Relaxed structures from a DFT study of an adatom of Hf on free-standing monolayer h-BN

They can include metastable forms and reference structures, such as a clean host or a free molecule. Learned potentials proposed many of the starting structures, and made any amorphous part.

A slab (B81HfN81, net moment 2 μB), relaxed in HSE06:
163
Lattice="22.4557 0 0 -11.2278 19.4472 0 0 0 16" pbc="T T F"
B 4.994 0 6.907
B 7.487 0 6.904
B 9.98 0 6.905
B 12.474 0 6.908
B 14.966 0 6.915
N 2.496 1.44 6.949
N 4.991 1.441 6.918
N 7.486 1.441 6.91
N 9.98 1.441 6.909
N 12.475 1.441 6.913
N 14.969 1.441 6.925
B 3.745 2.162 6.936
B 6.239 2.161 6.917
B 8.733 2.161 6.911
B 11.227 2.161 6.912
B 13.722 2.161 6.921
B 16.215 2.162 6.943
N -1.248 3.621 6.907
N 1.248 3.602 6.948
N 3.743 3.602 6.936
N 6.238 3.602 6.92
N 8.733 3.602 6.912
N 11.228 3.602 6.913
N 13.722 3.602 6.923
N 16.217 3.602 6.943
B -2.496 4.332 6.921
B 0.001 4.332 6.919
B 2.497 4.324 6.935
B 4.991 4.322 6.926
B 7.486 4.322 6.916
B 9.98 4.322 6.912
B 12.475 4.322 6.917
B 14.969 4.322 6.93
B 17.463 4.324 6.941
N -2.497 5.768 6.902
N 0.002 5.768 6.9
N 2.496 5.763 6.916
N 4.991 5.762 6.92
N 7.486 5.762 6.915
N 9.98 5.762 6.912
N 12.475 5.762 6.915
N 14.97 5.762 6.923
N 17.465 5.763 6.922
B -3.745 6.486 6.908
B -1.248 6.487 6.895
B 1.25 6.486 6.905
B 3.744 6.483 6.915
B 6.238 6.483 6.916
B 8.733 6.483 6.913
B 11.228 6.483 6.912
B 13.722 6.483 6.917
B 16.217 6.483 6.919
N -3.744 7.925 6.899
N -1.248 7.926 6.888
N 1.249 7.925 6.896
N 3.743 7.923 6.908
N 6.238 7.923 6.914
N 8.733 7.923 6.913
N 11.228 7.923 6.912
N 13.723 7.923 6.912
N 16.217 7.923 6.91
B -4.991 8.645 6.902
B -2.496 8.645 6.89
B 0.001 8.645 6.889
B 2.496 8.645 6.901
B 4.991 8.643 6.911
B 7.486 8.643 6.914
B 9.98 8.643 6.913
B 12.475 8.643 6.912
B 14.97 8.643 6.91
N -4.991 10.084 6.897
N -2.495 10.085 6.886
N 0 10.085 6.886
N 2.495 10.084 6.897
N 4.99 10.084 6.909
N 7.485 10.083 6.915
N 9.98 10.083 6.916
N 12.475 10.083 6.912
N 14.97 10.084 6.906
B -6.238 10.804 6.9
B -3.743 10.805 6.89
B -1.248 10.805 6.885
B 1.248 10.805 6.89
B 3.743 10.804 6.902
B 6.238 10.803 6.913
B 8.733 10.803 6.918
B 11.228 10.803 6.916
B 13.723 10.803 6.909
N -6.237 12.244 6.896
N -3.742 12.245 6.887
N -1.248 12.245 6.883
N 1.247 12.245 6.888
N 3.742 12.244 6.9
N 6.238 12.244 6.912
N 8.733 12.244 6.922
N 11.228 12.244 6.92
N 13.723 12.244 6.908
B -7.485 12.963 6.901
B -4.99 12.964 6.89
B -2.495 12.965 6.885
B 0 12.965 6.886
B 2.495 12.964 6.893
B 4.99 12.963 6.905
B 7.485 12.963 6.919
B 9.98 12.963 6.927
B 12.476 12.963 6.915
N -7.484 14.403 6.897
N -4.989 14.405 6.887
N -2.495 14.405 6.885
N 0 14.405 6.887
N 2.494 14.405 6.892
N 4.989 14.403 6.903
N 7.485 14.404 6.921
N 9.98 14.405 6.937
N 12.476 14.404 6.917
B -8.73 15.122 6.905
B -6.236 15.124 6.891
B -3.742 15.125 6.887
B -1.248 15.126 6.888
B 1.247 15.125 6.891
B 3.741 15.124 6.897
B 6.235 15.122 6.911
B 8.732 15.123 6.937
B 11.229 15.123 6.935
N -8.728 16.562 6.9
N -6.235 16.565 6.889
N -3.742 16.566 6.889
N -1.248 16.566 6.892
N 1.246 16.566 6.894
N 3.74 16.565 6.896
N 6.233 16.562 6.906
N 11.229 16.566 6.949
B -9.972 17.28 6.919
B -7.481 17.284 6.895
B -4.988 17.286 6.892
B -2.495 17.286 6.894
B -0.001 17.286 6.897
B 2.493 17.286 6.899
B 4.986 17.284 6.902
B 7.477 17.28 6.923
N -9.963 18.717 6.907
N -7.479 18.725 6.901
N -4.988 18.727 6.899
N -2.494 18.727 6.901
N -0.001 18.727 6.903
N 2.492 18.727 6.906
N 4.984 18.725 6.909
N 7.468 18.717 6.91
B -8.724 19.443 6.92
B 6.228 19.443 6.926
N -0.005 1.438 7.005
N 17.465 1.44 6.956
N 19.965 1.438 7.006
B -1.247 2.19 6.989
B 1.259 2.167 6.981
B 18.702 2.167 6.986
N 18.713 3.602 6.954
N 8.732 16.566 6.951
B 9.98 17.273 6.982
N 9.98 18.732 7.005
B -11.202 19.432 6.991
B 8.707 19.432 6.991
Hf 21.21 0.719 9.117

A slab (B81HfN81, net moment 2 μB), relaxed in HSE06:
163
Lattice="22.4557 0 0 -11.2278 19.4472 0 0 0 16" pbc="T T F"
B 4.993 0 6.729
B 7.486 0 6.701
B 9.98 0 6.692
B 12.475 0 6.699
B 14.968 0 6.726
N 4.991 1.441 6.729
N 7.486 1.441 6.703
N 9.98 1.441 6.693
N 12.475 1.441 6.701
N 14.97 1.441 6.727
B 3.744 2.162 6.745
B 6.239 2.161 6.713
B 8.733 2.161 6.697
B 11.228 2.161 6.696
B 13.722 2.161 6.711
B 16.217 2.162 6.743
N -1.247 3.605 6.749
N 1.249 3.604 6.746
N 3.744 3.602 6.729
N 6.238 3.601 6.708
N 8.733 3.601 6.696
N 11.228 3.601 6.695
N 13.723 3.601 6.707
N 16.217 3.602 6.727
N 18.712 3.604 6.745
B -2.496 4.324 6.736
B 0.001 4.324 6.736
B 2.497 4.323 6.728
B 4.991 4.322 6.713
B 7.486 4.322 6.699
B 9.98 4.322 6.694
B 12.475 4.322 6.699
B 14.97 4.322 6.712
B 17.464 4.323 6.727
N -2.495 5.764 6.712
N 0 5.764 6.712
N 2.496 5.763 6.709
N 4.991 5.762 6.702
N 7.486 5.762 6.695
N 9.98 5.762 6.693
N 12.475 5.762 6.696
N 14.97 5.762 6.702
N 17.465 5.763 6.709
B -3.743 6.483 6.704
B -1.247 6.483 6.704
B 1.248 6.483 6.703
B 3.743 6.483 6.7
B 6.238 6.482 6.696
B 8.733 6.482 6.694
B 11.228 6.482 6.694
B 13.723 6.482 6.697
B 16.217 6.483 6.701
N -3.743 7.923 6.691
N -1.247 7.923 6.69
N 1.248 7.923 6.69
N 3.743 7.923 6.691
N 6.238 7.923 6.693
N 8.733 7.923 6.695
N 11.228 7.923 6.696
N 13.723 7.923 6.694
N 16.218 7.923 6.692
B -4.99 8.643 6.689
B -2.495 8.644 6.686
B 0 8.644 6.685
B 2.495 8.643 6.687
B 4.99 8.643 6.691
B 7.485 8.643 6.696
B 9.98 8.643 6.699
B 12.475 8.643 6.697
B 14.97 8.643 6.693
N -4.99 10.084 6.684
N -2.495 10.084 6.678
N 0 10.084 6.677
N 2.495 10.084 6.682
N 4.99 10.083 6.69
N 7.485 10.083 6.701
N 9.98 10.083 6.708
N 12.476 10.083 6.703
N 14.971 10.083 6.693
B -6.237 10.804 6.689
B -3.742 10.804 6.68
B -1.247 10.804 6.676
B 1.248 10.804 6.678
B 3.743 10.804 6.686
B 6.238 10.803 6.699
B 8.733 10.803 6.712
B 11.228 10.803 6.713
B 13.723 10.803 6.702
N -6.237 12.244 6.692
N -3.742 12.244 6.679
N -1.247 12.244 6.674
N 1.247 12.244 6.677
N 3.742 12.244 6.688
N 6.237 12.243 6.707
N 8.733 12.243 6.727
N 11.228 12.243 6.729
N 13.724 12.243 6.71
B -7.484 12.964 6.705
B -4.99 12.964 6.687
B -2.495 12.965 6.677
B 0 12.965 6.675
B 2.495 12.964 6.684
B 4.99 12.964 6.702
B 7.485 12.962 6.726
B 9.98 12.963 6.744
B 12.476 12.962 6.728
N -7.484 14.404 6.714
N -4.989 14.405 6.691
N -2.495 14.405 6.679
N 0 14.405 6.677
N 2.495 14.405 6.688
N 4.989 14.404 6.71
N 7.484 14.403 6.744
N 12.477 14.403 6.746
B -8.731 15.123 6.737
B -6.236 15.125 6.706
B -3.742 15.125 6.687
B -1.247 15.125 6.679
B 1.247 15.125 6.684
B 3.742 15.125 6.702
B 6.236 15.123 6.734
N -6.236 16.566 6.714
N -3.742 16.566 6.692
N -1.247 16.566 6.683
N 1.247 16.566 6.689
N 3.741 16.566 6.71
N 6.235 16.564 6.747
B -7.482 17.286 6.737
B -4.989 17.286 6.705
B -2.495 17.286 6.689
B 0 17.286 6.687
B 2.494 17.286 6.702
B 4.987 17.286 6.734
N -7.482 18.727 6.747
N -4.989 18.727 6.71
N -2.495 18.727 6.692
N 0 18.727 6.691
N 2.494 18.727 6.707
N 4.987 18.727 6.743
B 2.501 0 6.781
B 17.46 0 6.778
N 0.001 1.448 6.817
N 2.497 1.441 6.775
N 17.464 1.441 6.773
N 19.959 1.448 6.816
B -1.247 2.168 6.794
B 1.251 2.165 6.78
B 18.71 2.165 6.779
N 9.98 14.403 6.774
B 8.73 15.12 6.779
B 11.23 15.12 6.78
N -8.73 16.564 6.75
N 8.727 16.561 6.815
N 11.234 16.561 6.817
B -9.974 17.282 6.795
B 7.479 17.282 6.792
N -9.973 18.724 6.817
N 7.478 18.724 6.815
B 0.017 0.009 6.889
B 19.944 0.009 6.888
B 9.98 17.267 6.889
N 9.98 18.727 6.91
Hf 9.981 18.724 9.326

A slab (B81HfN81, net moment 4 μB), relaxed in HSE06:
163
Lattice="22.4557 0 0 -11.2278 19.4472 0 0 0 16" pbc="T T F"
B 4.996 0 6.923
B 7.487 0 6.893
B 9.981 0 6.881
B 12.474 0 6.888
B 14.966 0 6.917
N 4.992 1.441 6.933
N 7.486 1.441 6.896
N 9.981 1.441 6.882
N 12.475 1.441 6.891
N 14.969 1.441 6.926
B 6.24 2.161 6.913
B 8.733 2.161 6.888
B 11.228 2.161 6.885
B 13.721 2.161 6.907
N 6.239 3.602 6.912
N 8.733 3.602 6.887
N 11.228 3.602 6.884
N 13.722 3.602 6.906
B 4.992 4.322 6.927
B 7.486 4.322 6.896
B 9.981 4.322 6.883
B 12.475 4.322 6.892
B 14.969 4.322 6.921
N -2.497 5.77 6.932
N 0.002 5.77 6.933
N 2.496 5.764 6.933
N 4.991 5.763 6.913
N 7.486 5.762 6.891
N 9.981 5.762 6.881
N 12.475 5.762 6.888
N 14.97 5.763 6.908
N 17.465 5.764 6.929
B -3.745 6.487 6.921
B -1.247 6.488 6.92
B 1.25 6.487 6.923
B 3.744 6.484 6.915
B 6.239 6.483 6.897
B 8.733 6.483 6.885
B 11.228 6.483 6.883
B 13.722 6.483 6.894
B 16.217 6.484 6.91
N -3.744 7.926 6.9
N -1.247 7.927 6.899
N 1.249 7.926 6.902
N 3.744 7.924 6.898
N 6.238 7.923 6.89
N 8.733 7.923 6.884
N 11.228 7.923 6.883
N 13.723 7.923 6.888
N 16.217 7.924 6.896
B -4.991 8.645 6.894
B -2.495 8.646 6.894
B 0.001 8.646 6.894
B 2.496 8.645 6.895
B 4.991 8.643 6.892
B 7.486 8.643 6.888
B 9.981 8.643 6.886
B 12.475 8.643 6.887
B 14.97 8.643 6.89
N -4.99 10.085 6.885
N -2.495 10.085 6.883
N 0 10.085 6.883
N 2.496 10.085 6.885
N 4.991 10.084 6.888
N 7.486 10.083 6.891
N 9.981 10.083 6.894
N 12.475 10.083 6.891
N 14.97 10.084 6.888
B -6.238 10.804 6.886
B -3.743 10.805 6.882
B -1.247 10.805 6.88
B 1.248 10.805 6.881
B 3.743 10.804 6.885
B 6.238 10.803 6.892
B 8.733 10.803 6.899
B 11.228 10.803 6.899
B 13.723 10.803 6.893
N -6.237 12.244 6.887
N -3.742 12.245 6.878
N -1.247 12.245 6.874
N 1.248 12.245 6.876
N 3.742 12.244 6.884
N 6.238 12.244 6.898
N 8.733 12.244 6.914
N 11.228 12.244 6.915
N 13.723 12.244 6.9
B -7.484 12.963 6.897
B -4.989 12.964 6.883
B -2.495 12.965 6.875
B 0 12.965 6.874
B 2.495 12.964 6.88
B 4.99 12.963 6.894
B 7.485 12.963 6.915
B 9.981 12.963 6.929
B 12.476 12.963 6.917
N -7.483 14.403 6.904
N -4.989 14.404 6.884
N -2.494 14.405 6.874
N 0 14.405 6.873
N 2.494 14.404 6.88
N 4.988 14.403 6.9
N 7.484 14.404 6.932
N 12.477 14.404 6.935
B -8.73 15.121 6.926
B -6.236 15.124 6.896
B -3.741 15.125 6.88
B -1.247 15.125 6.873
B 1.247 15.125 6.877
B 3.741 15.124 6.891
B 6.235 15.121 6.921
N -8.727 16.561 6.936
N -6.234 16.564 6.901
N -3.741 16.566 6.882
N -1.247 16.566 6.874
N 1.246 16.566 6.878
N 3.74 16.564 6.895
N 6.232 16.561 6.931
B -7.48 17.284 6.922
B -4.987 17.286 6.894
B -2.494 17.286 6.879
B -0.001 17.286 6.877
B 2.493 17.286 6.889
B 4.986 17.284 6.917
N -7.478 18.725 6.935
N -4.987 18.726 6.901
N -2.494 18.727 6.882
N -0.001 18.727 6.88
N 2.492 18.726 6.895
N 4.983 18.725 6.928
N 2.498 1.44 7.003
N 17.463 1.44 6.997
B 1.26 2.168 7.047
B 3.747 2.162 6.966
B 16.214 2.162 6.959
B 18.701 2.168 7.043
N -1.247 3.624 6.978
N 1.249 3.604 7.003
N 3.744 3.602 6.958
N 16.217 3.602 6.952
N 18.712 3.604 6.999
B -2.496 4.333 6.969
B 0.001 4.333 6.971
B 2.498 4.324 6.966
B 17.463 4.324 6.96
N 9.981 14.404 6.959
B 8.732 15.122 6.965
B 11.229 15.122 6.967
N 8.731 16.564 7.002
N 11.23 16.564 7.004
B -9.971 17.28 6.973
B 7.476 17.28 6.969
B 9.98 17.272 7.046
N -9.96 18.716 6.98
N 7.466 18.716 6.976
B -8.722 19.442 6.972
B 6.228 19.442 6.967
N 0 1.441 7.094
N 19.96 1.441 7.094
B -1.247 2.191 7.08
N 9.98 18.727 7.094
B -11.202 19.432 7.081
B 8.707 19.432 7.079
Hf 21.208 0.72 9.127

A slab (B81HfN81, net moment 2 μB), relaxed in HSE06:
163
Lattice="22.4557 0 0 -11.2278 19.4472 0 0 0 16" pbc="T T F"
B 4.995 0 6.906
B 7.487 0 6.889
B 9.98 0 6.884
B 12.474 0 6.89
B 14.966 0 6.907
N 4.991 1.441 6.918
N 7.486 1.441 6.897
N 9.98 1.441 6.89
N 12.475 1.441 6.897
N 14.969 1.441 6.917
B 3.746 2.162 6.941
B 6.239 2.161 6.909
B 8.733 2.161 6.895
B 11.227 2.161 6.895
B 13.722 2.161 6.909
B 16.215 2.162 6.941
N -1.248 3.621 6.92
N 3.743 3.602 6.939
N 6.238 3.602 6.912
N 8.733 3.602 6.899
N 11.228 3.602 6.899
N 13.722 3.602 6.911
N 16.217 3.602 6.937
B -2.496 4.332 6.929
B 0.001 4.332 6.929
B 2.497 4.324 6.94
B 4.992 4.322 6.921
B 7.486 4.322 6.905
B 9.98 4.322 6.899
B 12.475 4.322 6.904
B 14.969 4.322 6.92
B 17.463 4.324 6.938
N -2.497 5.768 6.903
N 0.002 5.768 6.904
N 2.496 5.763 6.916
N 4.991 5.762 6.911
N 7.486 5.762 6.903
N 9.98 5.762 6.899
N 12.475 5.762 6.901
N 14.97 5.762 6.909
N 17.465 5.763 6.914
B -3.745 6.486 6.902
B -1.248 6.487 6.895
B 1.25 6.486 6.904
B 3.744 6.483 6.907
B 6.238 6.483 6.904
B 8.733 6.482 6.9
B 11.228 6.482 6.899
B 13.722 6.483 6.901
B 16.217 6.483 6.905
N -3.744 7.925 6.887
N -1.248 7.926 6.881
N 1.249 7.925 6.888
N 3.743 7.923 6.894
N 6.238 7.923 6.898
N 8.733 7.923 6.898
N 11.228 7.923 6.897
N 13.722 7.923 6.894
N 16.217 7.923 6.892
B -4.991 8.645 6.885
B -2.496 8.645 6.879
B 0.001 8.645 6.879
B 2.496 8.645 6.887
B 4.991 8.643 6.893
B 7.486 8.643 6.897
B 9.98 8.643 6.898
B 12.475 8.643 6.894
B 14.97 8.643 6.89
N -4.991 10.084 6.876
N -2.495 10.085 6.87
N 0 10.085 6.87
N 2.495 10.084 6.878
N 4.99 10.084 6.888
N 7.485 10.083 6.896
N 9.98 10.083 6.899
N 12.475 10.083 6.893
N 14.97 10.084 6.884
B -6.238 10.804 6.879
B -3.743 10.804 6.871
B -1.248 10.805 6.867
B 1.248 10.805 6.872
B 3.743 10.804 6.881
B 6.238 10.803 6.893
B 8.733 10.803 6.902
B 11.228 10.803 6.9
B 13.723 10.803 6.89
N -6.237 12.244 6.876
N -3.742 12.245 6.867
N -1.248 12.245 6.863
N 1.247 12.245 6.867
N 3.742 12.244 6.879
N 6.238 12.244 6.894
N 8.733 12.244 6.909
N 11.228 12.244 6.908
N 13.723 12.244 6.892
B -7.485 12.963 6.885
B -4.99 12.964 6.871
B -2.495 12.965 6.864
B 0 12.965 6.864
B 2.495 12.964 6.873
B 4.99 12.963 6.888
B 7.485 12.963 6.907
B 9.98 12.963 6.918
B 12.476 12.963 6.905
N -7.484 14.403 6.888
N -4.989 14.405 6.871
N -2.495 14.405 6.864
N 0 14.405 6.864
N 2.494 14.405 6.873
N 4.989 14.403 6.89
N 7.485 14.404 6.916
N 9.98 14.405 6.936
N 12.476 14.404 6.914
B -8.73 15.122 6.903
B -6.236 15.124 6.881
B -3.742 15.125 6.869
B -1.248 15.125 6.865
B 1.247 15.125 6.87
B 3.741 15.124 6.882
B 6.235 15.122 6.905
B 8.732 15.122 6.939
B 11.229 15.123 6.938
N -8.728 16.562 6.905
N -6.235 16.565 6.884
N -3.742 16.566 6.873
N -1.248 16.566 6.869
N 1.246 16.566 6.873
N 3.74 16.565 6.885
N 6.233 16.562 6.907
B -9.972 17.28 6.93
B -7.481 17.284 6.897
B -4.988 17.286 6.882
B -2.494 17.286 6.874
B -0.001 17.286 6.874
B 2.493 17.286 6.883
B 4.986 17.284 6.899
B 7.477 17.28 6.931
N -9.963 18.717 6.922
N -7.479 18.725 6.906
N -4.988 18.727 6.891
N -2.494 18.727 6.88
N -0.001 18.727 6.881
N 2.493 18.727 6.891
N 4.984 18.725 6.908
N 7.468 18.717 6.923
B -8.724 19.443 6.931
B 6.228 19.443 6.932
N -0.004 1.438 7.024
N 2.496 1.44 6.961
N 17.465 1.44 6.962
N 19.965 1.438 7.024
B -1.247 2.19 7.007
B 1.259 2.167 6.996
B 18.702 2.167 6.996
N 1.248 3.602 6.96
N 18.713 3.602 6.959
N 8.732 16.565 6.961
N 11.229 16.565 6.96
B 9.98 17.273 6.995
N 9.98 18.732 7.024
B -11.202 19.432 7.01
B 8.707 19.433 7.01
Hf 21.209 0.721 9.137

A slab (B81HfN81, charge -1, net moment 3 μB), relaxed in r2SCAN+rVV10:
163
Lattice="22.4948 0 0 -11.2474 19.4811 0 0 0 16" pbc="T T F"
B 9.998 -0.001 6.744
N 14.997 5.773 6.746
N 17.496 5.776 6.748
B -3.748 6.494 6.745
B 13.749 6.494 6.747
B 16.248 6.494 6.74
N -3.748 7.939 6.726
N -1.249 7.94 6.739
N 13.748 7.937 6.741
N 16.247 7.938 6.727
B -4.998 8.658 6.721
B -2.499 8.659 6.726
B 0 8.659 6.742
B 14.998 8.659 6.732
N -4.997 10.102 6.711
N -2.498 10.102 6.713
N 0 10.102 6.729
N 14.998 10.101 6.727
B -6.247 10.823 6.717
B -3.748 10.823 6.708
B -1.249 10.823 6.717
B 1.25 10.823 6.738
B 13.748 10.824 6.743
N -6.245 12.264 6.713
N -3.747 12.265 6.703
N -1.249 12.266 6.711
N 1.249 12.265 6.732
N 13.75 12.264 6.746
B -7.497 12.988 6.731
B -4.997 12.987 6.708
B -2.498 12.987 6.706
B 0 12.987 6.721
B 2.499 12.987 6.748
N -7.493 14.427 6.734
N -4.995 14.429 6.71
N -2.498 14.429 6.707
N 0 14.429 6.721
N 2.497 14.429 6.748
B -6.247 15.151 6.727
B -3.748 15.151 6.712
B -1.249 15.151 6.716
B 1.25 15.151 6.736
N -6.243 16.592 6.739
N -3.746 16.593 6.722
N -1.249 16.594 6.722
N 1.248 16.593 6.739
B -4.998 17.315 6.739
B -2.499 17.316 6.728
B 0.001 17.316 6.734
N -2.498 18.759 6.739
N -0.001 18.759 6.74
B 7.498 -0.001 6.755
B 12.498 -0.001 6.752
N 5 1.442 6.806
N 7.499 1.442 6.768
N 9.998 1.443 6.753
N 12.497 1.443 6.755
N 14.995 1.443 6.778
N 17.494 1.445 6.829
B 3.743 2.16 6.837
B 6.245 2.162 6.79
B 8.747 2.163 6.764
B 11.249 2.163 6.755
B 13.751 2.163 6.764
B 16.253 2.161 6.795
B 18.753 2.165 6.836
N -1.249 3.617 6.817
N 1.251 3.614 6.838
N 3.75 3.608 6.824
N 6.249 3.607 6.794
N 8.748 3.607 6.77
N 11.248 3.607 6.758
N 13.747 3.608 6.759
N 16.246 3.609 6.773
N 18.745 3.615 6.792
B -2.499 4.33 6.791
B -0.001 4.33 6.815
B 2.496 4.328 6.821
B 4.996 4.327 6.804
B 7.497 4.328 6.782
B 9.998 4.329 6.765
B 12.499 4.328 6.757
B 15 4.327 6.759
B 17.499 4.329 6.771
N -2.499 5.778 6.761
N 0.001 5.777 6.782
N 2.5 5.775 6.795
N 4.999 5.773 6.793
N 7.498 5.772 6.782
N 9.998 5.772 6.768
N 12.498 5.772 6.754
B -1.249 6.494 6.761
B 1.249 6.494 6.779
B 3.748 6.493 6.788
B 6.247 6.493 6.786
B 8.748 6.494 6.777
B 11.248 6.494 6.761
N 1.25 7.939 6.759
N 3.749 7.938 6.775
N 6.249 7.937 6.783
N 8.748 7.937 6.779
N 11.248 7.937 6.763
B 2.499 8.658 6.762
B 4.998 8.659 6.778
B 7.498 8.66 6.785
B 9.998 8.661 6.776
B 12.498 8.66 6.754
N 2.499 10.102 6.752
N 4.998 10.101 6.775
N 7.498 10.101 6.791
N 9.998 10.102 6.786
N 12.498 10.101 6.757
B 3.749 10.823 6.764
B 6.249 10.825 6.788
B 8.749 10.827 6.8
B 11.248 10.827 6.78
N 3.747 12.265 6.763
N 6.247 12.264 6.796
N 8.748 12.265 6.819
N 11.249 12.265 6.795
B 4.999 12.988 6.784
B 7.498 12.991 6.82
B 9.999 12.996 6.83
B 12.499 12.99 6.777
N 4.995 14.427 6.789
N 7.494 14.427 6.84
N 12.503 14.426 6.788
B -8.746 15.152 6.766
B 3.749 15.152 6.771
B 6.248 15.153 6.822
B 11.252 15.158 6.848
N -8.738 16.59 6.775
N 3.745 16.592 6.773
N 6.241 16.59 6.826
B -9.993 17.314 6.844
B -7.497 17.315 6.771
B 2.5 17.315 6.757
B 4.999 17.316 6.802
N -7.492 18.757 6.797
N -4.996 18.758 6.757
N 2.497 18.758 6.76
N 4.992 18.757 6.802
B -6.25 19.479 6.788
B 3.752 19.479 6.78
B 6.252 19.475 6.842
N 2.501 1.443 6.873
N 0.001 1.458 6.928
N 19.992 1.46 6.885
B -1.251 2.168 6.881
B 1.243 2.164 6.886
N 9.999 14.429 6.867
B 8.746 15.159 6.886
N 8.735 16.586 6.932
N 11.263 16.586 6.883
B 7.495 17.316 6.889
N -9.982 18.751 6.889
N 7.482 18.754 6.893
N 9.997 18.76 6.901
B -8.751 19.474 6.856
B 0.005 -0.001 7.04
B 19.992 0.003 7.026
B 10.002 17.312 7.045
Hf 9.993 18.754 9.297

A slab (B81HfN81, charge -1, net moment 3 μB), relaxed in r2SCAN+rVV10:
163
Lattice="22.4948 0 0 -11.2474 19.4811 0 0 0 16" pbc="T T F"
N 0 10.102 6.843
B -1.249 10.823 6.844
B 1.25 10.823 6.847
N -1.249 12.265 6.834
N 1.249 12.265 6.841
B -2.499 12.987 6.843
B 0 12.987 6.836
N -2.497 14.429 6.842
N 0 14.429 6.84
B -1.249 15.151 6.846
B 7.496 -0.002 6.905
B 9.997 -0.001 6.904
B 12.498 -0.001 6.919
B 14.999 -0.002 6.946
N 2.5 1.448 6.942
N 5 1.443 6.931
N 7.499 1.443 6.921
N 9.998 1.443 6.923
N 12.497 1.443 6.937
N 0 1.467 6.93
B -1.246 2.17 6.943
B 1.246 2.17 6.927
B 3.744 2.163 6.935
B 6.245 2.162 6.93
B 8.746 2.163 6.93
B 11.247 2.163 6.938
N -1.251 3.618 6.92
N 1.251 3.618 6.906
N 3.75 3.611 6.92
N 6.249 3.608 6.932
N 8.748 3.607 6.942
B -2.498 4.331 6.93
B 0 4.332 6.906
B 2.498 4.331 6.908
B 4.996 4.328 6.924
B 7.496 4.328 6.94
N -2.5 5.777 6.91
N 0 5.778 6.89
N 2.5 5.777 6.895
N 4.999 5.774 6.917
N 7.498 5.772 6.943
N 17.496 5.774 6.938
B -3.748 6.494 6.916
B -1.249 6.495 6.89
B 1.25 6.495 6.883
B 3.749 6.494 6.901
B 6.247 6.494 6.93
B 16.248 6.494 6.945
N -3.749 7.938 6.898
N -1.25 7.94 6.87
N 1.25 7.94 6.866
N 3.749 7.938 6.889
N 6.248 7.937 6.927
N 16.247 7.937 6.935
B -4.998 8.659 6.91
B -2.499 8.659 6.875
B 0 8.659 6.859
B 2.499 8.659 6.871
B 4.998 8.659 6.906
B 7.498 8.659 6.948
N -4.997 10.101 6.897
N -2.498 10.102 6.858
N 2.499 10.102 6.86
N 4.997 10.101 6.901
N 7.497 10.1 6.95
N 14.998 10.1 6.945
B -6.247 10.823 6.917
B -3.748 10.823 6.87
B 3.749 10.823 6.878
B 6.248 10.823 6.926
N -6.245 12.263 6.905
N -3.746 12.264 6.858
N 3.747 12.264 6.875
N 6.245 12.263 6.925
B -7.496 12.987 6.927
B -4.997 12.987 6.877
B 2.499 12.987 6.859
B 4.997 12.987 6.902
B 7.496 12.987 6.949
N -7.49 14.424 6.91
N -4.993 14.427 6.869
N 2.497 14.429 6.865
N 4.993 14.427 6.905
N 7.49 14.424 6.943
B -8.742 15.152 6.936
B -6.246 15.15 6.888
B -3.748 15.151 6.858
B 1.25 15.151 6.859
B 3.748 15.151 6.892
B 6.246 15.15 6.929
N -8.727 16.582 6.917
N -6.239 16.591 6.885
N -3.744 16.593 6.866
N -1.248 16.594 6.859
N 1.249 16.594 6.875
N 3.745 16.593 6.907
N 6.239 16.591 6.935
B -7.495 17.311 6.912
B -4.998 17.315 6.885
B -2.499 17.315 6.871
B 0 17.316 6.876
B 2.499 17.315 6.901
B 4.998 17.314 6.933
N -7.493 18.757 6.932
N -4.996 18.758 6.901
N -2.498 18.759 6.89
N 0 18.759 6.897
N 2.498 18.759 6.921
B -6.252 19.477 6.924
B 2.499 0 6.961
B 19.996 0 6.997
N 14.996 1.443 6.959
N 17.495 1.443 6.979
N 19.995 1.448 6.974
B 13.749 2.163 6.954
B 16.25 2.162 6.97
B 18.751 2.163 6.974
N 11.247 3.607 6.952
N 13.747 3.607 6.961
N 16.246 3.608 6.965
N 18.745 3.611 6.953
B 9.997 4.329 6.953
B 12.498 4.329 6.961
B 14.999 4.328 6.963
B 17.499 4.328 6.954
N 9.998 5.772 6.962
N 12.497 5.772 6.968
N 14.997 5.772 6.959
B 8.747 6.494 6.957
B 11.247 6.494 6.971
B 13.748 6.494 6.966
N 8.748 7.937 6.963
N 11.248 7.937 6.979
N 13.747 7.937 6.967
B 9.998 8.66 6.978
B 12.497 8.66 6.979
B 14.997 8.659 6.951
N 9.997 10.101 6.985
N 12.498 10.101 6.983
B 8.748 10.825 6.972
B 11.248 10.827 6.992
B 13.748 10.825 6.966
N 8.745 12.264 6.973
N 11.248 12.265 6.996
N 13.75 12.264 6.96
B 9.997 12.993 6.991
B 12.498 12.993 6.982
N 9.994 14.427 6.988
N 12.501 14.427 6.975
B 8.742 15.152 6.964
B 11.248 15.153 7
N 8.727 16.583 6.953
N 11.247 16.59 6.981
B -9.98 17.307 7.042
B 7.496 17.311 6.959
N -9.993 18.762 6.962
N 4.996 18.758 6.952
N 7.494 18.757 6.98
N 9.993 18.762 6.983
B 6.253 19.477 6.975
B 0.001 0.019 7.051
B 9.982 17.307 7.059
Hf 11.267 18.038 9.166
